Relaxed structures: In0.4375Al0.375Ga0.1875As/InP on InP(001)

Each layer is strained to the substrate's lattice, and an alloy is one quasirandom cell.

A superlattice of the two layers (Al11As24Ga4In33P24), relaxed in r2SCAN:
96
Lattice="8.3226 0 0 0 8.3226 0 0 0 35.0534" pbc="T T T"
Al 4.182 4.173 0.707
Al 8.3 4.174 0.707
Al 4.183 8.307 0.722
In 8.296 8.31 0.758
As 2.083 4.239 2.019
As 6.237 4.149 2.118
As 2.196 8.241 2.148
As 6.117 0.014 2.247
Ga 2.121 6.201 3.511
Al 6.212 6.208 3.522
In 2.118 2.119 3.578
Al 6.204 2.117 3.583
As 0.006 6.235 4.813
As 4.166 6.128 4.932
As 8.224 2.077 4.982
As 4.262 2.188 5.103
Al 4.174 4.219 6.488
In 8.31 4.218 6.486
In 4.175 8.261 6.487
In 8.311 8.256 6.485
As 2.189 4.258 7.944
As 6.132 4.274 7.964
As 2.082 8.224 8.061
As 6.242 8.218 8.082
In 2.119 2.116 9.479
In 6.202 2.12 9.482
Ga 2.118 6.203 9.471
Ga 6.209 6.206 9.474
As 8.313 6.121 10.796
As 4.177 6.233 10.919
As 0.001 2.194 10.997
As 4.158 2.08 11.123
In 8.298 8.261 12.336
Al 4.178 4.21 12.379
Al 8.304 4.217 12.363
Al 4.18 8.267 12.375
As 2.077 4.284 13.694
As 6.243 4.189 13.783
As 2.168 8.209 13.771
As 6.148 8.304 13.862
In 2.094 2.104 15.176
Al 6.227 2.101 15.181
Ga 2.095 6.227 15.212
Al 6.231 6.229 15.215
As 4.263 2.1 16.644
As 8.222 2.084 16.61
As 0.001 6.242 16.553
As 4.164 6.226 16.584
In 4.175 4.181 18.218
In 8.306 4.18 18.177
In 4.176 8.307 18.179
In 8.307 8.307 18.173
P 2.079 0.001 19.64
P 2.069 4.162 19.655
P 6.252 4.179 19.692
P 6.244 8.307 19.677
In 2.077 2.078 21.136
In 6.245 2.078 21.145
In 2.077 6.247 21.138
In 6.246 6.246 21.175
P 0.003 2.08 22.625
P 4.159 2.081 22.619
P 0.01 6.245 22.637
P 4.152 6.244 22.63
In 0.003 0.004 24.11
In 4.158 0.004 24.107
In 0.003 4.16 24.109
In 4.158 4.16 24.106
P 2.08 0.002 25.588
P 6.242 0.001 25.584
P 2.081 4.161 25.591
P 6.242 4.162 25.587
In 2.079 2.079 27.068
In 6.244 2.079 27.068
In 2.079 6.245 27.068
In 6.244 6.245 27.068
P 4.159 2.072 28.54
P 4.16 6.252 28.544
P 0.002 2.078 28.552
P 0.001 6.246 28.555
In 0.004 0.003 30.042
In 4.158 0.003 30.037
In 0.004 4.16 30.031
In 4.157 4.159 30.001
P 2.082 0.002 31.534
P 6.24 0.011 31.517
P 2.097 4.159 31.498
P 6.225 4.151 31.481
In 2.1 2.097 33.004
In 6.222 2.097 32.996
In 2.101 6.226 32.994
In 6.224 6.226 32.953
P 8.302 6.145 34.426
P 4.163 2.078 34.533
P 8.32 2.176 34.457
P 4.185 6.244 34.504
